Relaxed point defects in N2SeS2O2 (C2/c)

Each is one defect in a periodic cell, named by the atoms that it adds and removes. Nearby atoms may have rearranged, and its site needn't be the most stable one. Unless it was free, the lattice is the bulk crystal's, which may come from another functional.

As in place of one S atom (AsN16O16S15Se8, atomic moments summing to 0.7 μB), loosely relaxed in r2SCAN+rVV10:
56
Lattice="-7.2317 -2.2143 -6.6617 8.0779 -6.643 -0.1551 -0.8462 -8.8573 6.8168" pbc="T T T"
O -4.39 -4.572 -6.1
N 1.907 -8.699 -5.328
Se 0.725 -7.428 -5.122
N -0.671 -8.549 -4.741
S -2.053 -8.131 -4.235
S -1.998 -3.724 -4.148
O -2.279 -6.712 -3.951
O 3.193 -6.51 -2.904
S 2.894 -9.518 -2.679
O -4.905 -8.759 -2.691
O -4.879 -4.292 -2.748
S -5.238 -7.356 -2.424
N 1.52 -9.176 -2.097
N 1.49 -4.79 -2.059
N -6.619 -7.033 -1.852
Se 0.275 -10.439 -1.695
Se 0.234 -6.067 -1.73
Se 0.21 -14.925 -1.583
N -1.001 -9.184 -1.375
N -1.058 -13.659 -1.293
N -1.028 -4.829 -1.309
S 5.6 -7.378 -0.985
S -2.413 -9.561 -0.916
S -2.46 -13.991 -0.776
O 5.264 -8.793 -0.789
S -2.434 -5.159 -0.803
O -2.67 -10.987 -0.687
O -2.785 -6.571 -0.616
O -5.528 -8.822 0.501
O 2.798 -11.165 0.564
O 2.77 -6.752 0.574
S 2.47 -12.571 0.837
S 2.433 -8.16 0.808
S 2.451 -3.746 0.845
As -5.407 -10.422 0.901
N 1.032 -8.482 1.33
N 1.064 -12.878 1.354
N 1.038 -4.016 1.361
Se -0.205 -11.624 1.701
Se -0.22 -7.222 1.727
Se -0.225 -2.762 1.728
N 6.599 -10.665 1.967
N -1.441 -12.877 2.139
N -1.496 -8.477 2.052
S 5.194 -10.353 2.484
S -2.899 -8.137 2.558
O 4.887 -13.369 2.682
O 4.841 -8.944 2.706
O -3.211 -11.169 2.865
O 2.336 -10.973 3.95
S 2.039 -13.964 4.217
S 2.016 -9.57 4.235
N 0.616 -9.259 4.775
Se -0.652 -10.515 5.121
N -1.909 -9.259 5.51
O 4.485 -13.188 6.19

Ge in place of one N atom (GeN15O16S16Se8, charge -1), loosely relaxed in r2SCAN+rVV10:
56
Lattice="-7.2317 -2.2143 -6.6617 8.0779 -6.643 -0.1551 -0.8462 -8.8573 6.8168" pbc="T T T"
O -4.329 -4.688 -5.681
Ge -6.062 -2.737 -5.485
Se 0.714 -7.33 -5.355
N -0.668 -8.451 -4.858
S -2.036 -8.061 -4.309
O -2.326 -6.637 -4.066
S -1.899 -3.595 -4.004
O 3.298 -6.427 -2.918
S 2.941 -9.529 -2.754
O -4.881 -8.716 -2.834
S -5.271 -7.342 -2.495
O -4.84 -4.325 -2.528
N 1.578 -9.093 -2.185
N 1.449 -4.81 -2.184
N -6.687 -7.084 -1.982
Se 0.128 -14.978 -1.755
Se 0.256 -6.129 -1.813
Se 0.363 -10.341 -1.674
N -0.93 -9.076 -1.423
N -1.01 -4.928 -1.314
N -1.053 -13.724 -1.193
S -2.303 -9.614 -0.997
S 5.511 -7.256 -1.005
O -2.333 -11.066 -0.806
S -2.419 -5.219 -0.807
O -2.835 -6.619 -0.66
S -2.458 -13.978 -0.643
O 5.404 -8.644 -0.552
O -5.436 -8.971 0.416
S -5.111 -10.464 0.499
S 2.428 -12.604 0.647
O 2.908 -11.213 0.639
O 2.742 -6.765 0.588
S 2.413 -8.169 0.852
S 2.38 -3.847 0.94
N 1.026 -12.852 1.195
N 0.992 -8.493 1.309
N 0.911 -4.098 1.3
Se -0.294 -7.245 1.624
Se -0.085 -11.559 1.827
Se -0.375 -2.933 1.827
N -1.566 -8.505 1.927
N 6.438 -10.961 2.032
N -1.413 -12.756 2.139
S -3.01 -8.236 2.353
O 4.686 -13.487 2.458
S 5.097 -10.486 2.583
O 4.917 -9.036 2.733
O -2.96 -11.092 3.319
S 2.017 -13.899 4.111
N 0.452 -8.903 4.53
S 1.965 -9.278 4.713
O 2.125 -10.727 4.992
Se -0.617 -10.127 5.359
N -2.067 -9.002 5.416
O 4.273 -13.146 6.043

Ge in place of one N atom (GeN15O16S16Se8, charge +1, atomic moments summing to 1.4 μB), loosely relaxed in r2SCAN+rVV10:
56
Lattice="-7.2317 -2.2143 -6.6617 8.0779 -6.643 -0.1551 -0.8462 -8.8573 6.8168" pbc="T T T"
O -4.463 -4.53 -6.005
Se 0.528 -7.28 -5.327
Ge -6.061 -2.5 -5.325
N -0.753 -8.563 -4.918
S -2.11 -8.211 -4.301
S -1.967 -3.748 -4.119
O -2.363 -6.801 -3.998
O 3.148 -6.555 -2.966
S 2.892 -9.628 -2.769
O -4.81 -4.401 -2.656
O -4.889 -8.746 -2.62
S -5.218 -7.335 -2.384
N 1.495 -9.278 -2.216
N 1.456 -4.853 -2.061
N -6.636 -7.008 -1.904
Se 0.195 -6.129 -1.767
Se 0.192 -14.922 -1.704
Se 0.298 -10.509 -1.682
N -0.973 -9.237 -1.393
N -1.069 -13.695 -1.285
N -1.047 -4.899 -1.282
S 5.575 -7.329 -1.133
S -2.378 -9.658 -0.95
S -2.475 -14.009 -0.756
O -2.586 -11.095 -0.75
S -2.447 -5.222 -0.759
O 5.376 -8.698 -0.672
O -2.815 -6.634 -0.589
O 2.744 -6.659 0.518
O -5.712 -8.659 0.634
O 2.854 -11.005 0.68
S 2.444 -8.081 0.717
S -5.09 -10.019 0.795
S 2.49 -12.413 0.884
S 2.428 -3.734 0.914
N 1.05 -8.435 1.252
N 1.092 -12.729 1.404
N 1.009 -4.06 1.38
Se -0.202 -7.189 1.683
Se -0.347 -2.902 1.701
Se -0.207 -11.523 1.795
N 6.551 -10.862 2.047
N -1.475 -8.449 1.99
N -1.401 -12.835 2.17
S -2.87 -8.148 2.541
S 5.163 -10.48 2.579
O 4.887 -13.407 2.745
O 4.879 -9.05 2.716
O -3.23 -11.215 2.948
S 1.983 -9.471 4.148
S 1.997 -14.016 4.191
O 2.325 -10.889 4.194
N 0.628 -9.046 4.733
N -1.932 -9.114 5.44
Se -0.506 -10.255 5.518
O 4.39 -13.2 6.107

Ge in place of one N atom (GeN15O16S16Se8, atomic moments summing to 0.7 μB), loosely relaxed in r2SCAN+rVV10:
56
Lattice="-7.2317 -2.2143 -6.6617 8.0779 -6.643 -0.1551 -0.8462 -8.8573 6.8168" pbc="T T T"
O -4.352 -4.593 -5.78
Se 0.552 -7.243 -5.262
Ge -6.135 -2.553 -5.311
N -0.765 -8.477 -4.819
S -2.132 -8.123 -4.242
O -2.428 -6.708 -3.988
S -1.903 -3.69 -4.033
O 3.236 -6.414 -3.029
O -4.905 -8.758 -2.761
S 2.972 -9.535 -2.686
S -5.252 -7.36 -2.478
O -4.751 -4.317 -2.535
N 1.575 -9.159 -2.158
N 1.474 -4.789 -2.115
N -6.659 -7.06 -1.961
Se 0.153 -14.962 -1.763
Se 0.245 -6.087 -1.786
Se 0.36 -10.393 -1.654
N -0.928 -9.128 -1.394
N -1.005 -4.874 -1.269
N -1.042 -13.729 -1.184
S 5.504 -7.291 -1.082
S -2.32 -9.619 -0.974
O -2.425 -11.066 -0.773
S -2.409 -5.188 -0.757
S -2.44 -14.006 -0.631
O 5.322 -8.665 -0.613
O -2.801 -6.595 -0.616
O -5.467 -8.813 0.471
O 2.78 -6.751 0.527
S -5.128 -10.279 0.639
S 2.472 -12.562 0.725
O 2.9 -11.156 0.673
S 2.454 -8.157 0.79
S 2.383 -3.762 0.896
N 1.066 -12.846 1.245
N 1.039 -8.481 1.274
N 0.936 -4.047 1.302
Se -0.233 -7.227 1.619
Se -0.108 -11.569 1.798
Se -0.384 -2.929 1.833
N -1.51 -8.48 1.932
N 6.466 -10.936 2.033
N -1.372 -12.809 2.189
S -2.934 -8.201 2.413
O 4.773 -13.459 2.557
S 5.113 -10.508 2.601
O 4.903 -9.063 2.776
O -3.113 -11.159 3.096
S 2.017 -13.891 4.114
S 1.952 -9.494 4.265
N 0.488 -9.091 4.533
O 2.289 -10.88 4.611
Se -0.64 -10.291 5.317
N -2.031 -9.11 5.379
O 4.329 -13.182 6.107
